Relaxed surfaces of Ga4SiSb2Te (I-42m)

Miller indices refer to the conventional cell with roughly a = 6.0 Å, c = 12.0 Å. A slab's termination, or an adsorbate's site, needn't be the most stable one. Unless it was free, the lattice is the bulk crystal's, which may come from another functional.

A (110) slab (12 Ga, 6 Sb, 3 Si and 3 Te atoms), relaxed in r2SCAN+rVV10 with the first 8 atoms held:
24
Lattice="7.3489 0 0 -2.4598 6.925 0 0 0 25.0858" pbc="T T F"
Si 0 0 11.379
Ga 2.292 0.719 11.379
Te 2.445 3.463 11.379
Ga 4.978 4.524 11.379
Ga 6.158 0.841 13.288
Sb 3.674 0 13.498
Sb -1.23 3.463 13.498
Ga 1.254 4.303 13.707
Si 2.218 3.623 6.762
Te 7.263 0.061 7.086
Ga 2.24 1.374 7.595
Ga 4.344 4.354 7.595
Ga 1.289 4.279 8.914
Sb -1.201 3.444 9.253
Sb 1.242 6.904 9.253
Ga 6.186 0.821 9.453
Si 2.483 3.436 15.59
Te -2.437 6.909 15.584
Ga 2.577 1.028 15.697
Ga 4.783 4.153 15.697
Ga 1.012 4.474 17.133
Ga 5.688 1.173 17.288
Sb 3.481 0.025 18.012
Sb 6.031 3.637 18.012

A (101) slab (24 Ga, 12 Sb, 6 Si and 6 Te atoms), relaxed in r2SCAN+rVV10:
48
Lattice="5.9941 0 0 0 13.42 0 0 0 30.369" pbc="T T F"
Te 0.053 5.437 7.159
Sb 5.824 1.339 8.084
Sb 2.745 7.929 8.091
Ga 1.248 3.519 8.396
Ga 4.547 9.576 8.775
Ga 4.356 5.972 9.095
Ga 1.034 12.946 9.476
Si 3.068 4.062 9.833
Si 0.199 10.744 9.983
Ga 4.439 2.123 10.239
Ga 1.531 8.736 10.352
Sb 3.055 0.014 11.088
Sb 5.977 6.721 11.114
Ga 1.681 4.764 11.675
Ga 4.649 11.408 11.747
Te 0.048 2.686 12.451
Te 3.06 9.353 12.543
Ga 1.705 0.681 13.284
Ga 4.742 7.338 13.35
Sb 3.041 5.388 13.854
Sb 0.06 12.113 13.859
Ga 4.417 3.26 14.583
Ga 1.381 9.965 14.629
Si 3.059 1.365 15.147
Si 0.062 8.055 15.222
Ga 4.378 12.876 15.739
Ga 1.42 6.161 15.786
Sb 0.044 4.033 16.515
Sb 3.058 10.728 16.51
Ga 1.745 2.082 17.019
Ga 4.702 8.739 17.085
Te 0.063 0.067 17.826
Te 3.046 6.734 17.918
Ga 1.652 11.432 18.622
Ga 4.678 4.657 18.694
Sb 2.98 2.699 19.255
Sb 0.058 9.407 19.281
Ga 4.528 0.685 20.017
Ga 1.442 7.297 20.13
Si 3.196 12.096 20.386
Si 0.07 5.359 20.536
Ga 4.031 9.894 20.893
Ga 1.359 3.448 21.274
Ga 1.55 13.265 21.594
Ga 4.245 5.902 21.973
Sb 5.743 1.492 22.278
Sb 2.827 8.082 22.285
Te 3.05 3.983 23.21

A (102) slab (20 Ga, 10 Sb, 5 Si and 5 Te atoms), relaxed in r2SCAN+rVV10:
40
Lattice="5.9941 0 0 0 16.9672 0 0 0 23.0346" pbc="T T F"
Si 5.86 12.778 6.928
Sb 5.912 0.073 6.951
Sb 5.798 8.533 6.986
Te 0.042 4.199 7.221
Ga 1.014 10.813 7.638
Ga 1.033 14.748 7.677
Ga 1.21 6.513 7.792
Ga 1.406 1.964 7.917
Ga 4.792 12.826 9.106
Ga 4.531 0.14 9.231
Sb 3.111 14.878 9.298
Te 3.117 10.614 9.372
Si 3.18 2.11 9.477
Ga 4.494 4.106 9.476
Sb 3.163 6.38 9.475
Ga 4.807 8.464 9.484
Te 0.126 0.013 11.517
Ga 1.784 2.198 11.453
Ga 1.458 6.493 11.504
Si 0.122 8.497 11.517
Ga 1.458 10.501 11.531
Sb 0.089 12.758 11.451
Sb 0.089 4.236 11.583
Ga 1.784 14.795 11.581
Ga 4.807 8.529 13.55
Sb 3.163 10.613 13.56
Ga 4.494 12.887 13.559
Si 3.18 14.883 13.558
Sb 3.111 2.115 13.737
Te 3.117 6.38 13.662
Ga 4.531 16.854 13.804
Ga 4.792 4.167 13.929
Ga 1.406 15.03 15.117
Ga 1.21 10.481 15.243
Ga 1.033 2.246 15.358
Ga 1.014 6.18 15.397
Te 0.042 12.794 15.813
Sb 5.798 8.461 16.048
Si 5.86 4.216 16.106
Sb 5.912 16.92 16.084

A (112) slab (12 Ga, 6 Sb, 3 Si and 3 Te atoms), relaxed in r2SCAN+rVV10 with the first 12 atoms held:
24
Lattice="7.3489 0 0 0 8.477 0 0 0 24.4463" pbc="T T F"
Ga 5.057 0 10.26
Ga 1.191 1.91 10.381
Ga 1.191 6.567 10.381
Ga 4.815 4.239 10.603
Te 4.904 0 13.003
Sb 1.23 2.119 13.003
Si 4.904 4.239 13.003
Sb 1.23 6.358 13.003
Ga 2.612 4.239 13.723
Ga 6.095 2.329 13.844
Ga 6.095 6.148 13.844
Ga 2.371 0 14.065
Ga 2.117 0 8.2
Sb 3.656 2.083 9.363
Sb 3.656 6.394 9.363
Te 7.316 4.239 9.493
Si 0.021 0 9.601
Te 2.292 4.239 16.448
Si 2.33 0 16.501
Ga 7.245 0 16.566
Ga 3.702 1.962 16.601
Sb 6.24 2.412 16.557
Sb 6.24 6.065 16.557
Ga 3.702 6.515 16.601
